Relaxed structures: 4H SiC(11-20) on F-43m BN(100)

1 cell of SiC(11-20) on 8 of BN(100), with [1-100] along [01-1]; the film is strained by +1.5% and −4.1% in the plane and +1.0% along its normal. The learned potential PET-MAD placed the film on the substrate, for up to three pairs of terminations. DFT then relaxed up to 6 Å on each side of the interface, with the rest of the substrate held and the rest of the film rigid, and the same atoms of each slab alone.

The strained slab of 4H SiC(11-20) alone (48 C and 48 Si atoms), relaxed in r2SCAN+rVV10:
96
Lattice="0 5.1061 0 -10.2122 0 0 0 0 30.24" pbc="T T F"
C -7.716 0.002 6.53
C -2.611 0.001 6.529
C -0.087 1.735 6.616
C -5.193 3.375 6.616
Si -9.464 0.184 6.773
Si -1.828 1.566 6.806
Si -6.934 3.543 6.806
Si -4.358 4.926 6.772
Si -7.042 0.813 8.068
C -5.142 0.811 8.118
C -7.708 2.533 8.133
Si -4.495 2.531 8.103
Si -9.601 2.579 8.103
C -2.602 2.577 8.133
Si -1.936 4.297 8.068
C -0.036 4.298 8.118
Si -9.581 0.027 9.698
C -7.682 0.003 9.677
C -2.576 0.001 9.676
Si -1.926 1.734 9.7
C -0.021 1.758 9.691
Si -7.032 3.376 9.701
C -5.127 3.352 9.691
Si -4.475 5.083 9.698
Si -7.036 0.822 11.234
C -5.13 0.809 11.239
Si -4.482 2.539 11.242
Si -9.588 2.57 11.242
C -7.689 2.55 11.244
C -2.583 2.559 11.244
Si -1.93 4.288 11.233
C -0.023 4.3 11.24
Si -9.585 0.016 12.793
C -7.688 0.002 12.793
C -2.582 0.001 12.792
Si -1.926 1.73 12.791
C -0.023 1.744 12.793
Si -7.032 3.379 12.793
C -5.128 3.363 12.792
Si -4.479 5.094 12.792
Si -7.032 0.826 14.345
C -5.128 0.81 14.344
Si -4.479 2.541 14.344
Si -9.585 2.569 14.344
C -7.688 2.555 14.345
C -2.582 2.554 14.344
Si -1.926 4.283 14.343
C -0.023 4.297 14.345
Si -9.585 0.016 15.896
C -7.688 0.002 15.896
C -2.582 0.001 15.895
Si -1.926 1.73 15.895
C -0.023 1.744 15.896
Si -7.032 3.379 15.896
C -5.128 3.363 15.896
Si -4.479 5.094 15.896
Si -7.032 0.826 17.448
C -5.128 0.81 17.448
Si -4.479 2.541 17.448
Si -9.585 2.569 17.448
C -7.688 2.555 17.448
C -2.582 2.554 17.447
Si -1.926 4.283 17.447
C -0.023 4.297 17.448
Si -9.586 0.02 18.996
C -2.585 0.007 18.994
Si -1.927 1.736 19.003
C -0.024 1.75 18.997
Si -7.032 3.373 19.003
C -5.13 3.359 18.998
C -7.69 5.103 18.994
Si -4.48 5.089 18.996
Si -7.03 0.818 20.531
C -5.127 0.795 20.549
Si -4.477 2.526 20.534
Si -9.584 2.583 20.534
Si -1.924 4.291 20.531
C -0.02 4.316 20.548
C -7.685 2.551 20.56
C -2.579 2.558 20.56
Si -9.596 0.036 22.133
C -2.599 0.029 22.108
C -0.037 1.75 22.11
C -5.142 3.359 22.11
C -7.706 5.08 22.108
Si -4.489 5.074 22.133
Si -1.931 1.746 22.155
Si -7.037 3.363 22.154
Si -6.919 0.994 23.421
Si -4.344 2.356 23.442
Si -9.451 2.752 23.441
Si -1.812 4.114 23.419
C -5.182 0.812 23.613
C -0.075 4.296 23.611
C -7.717 2.538 23.685
C -2.611 2.57 23.686
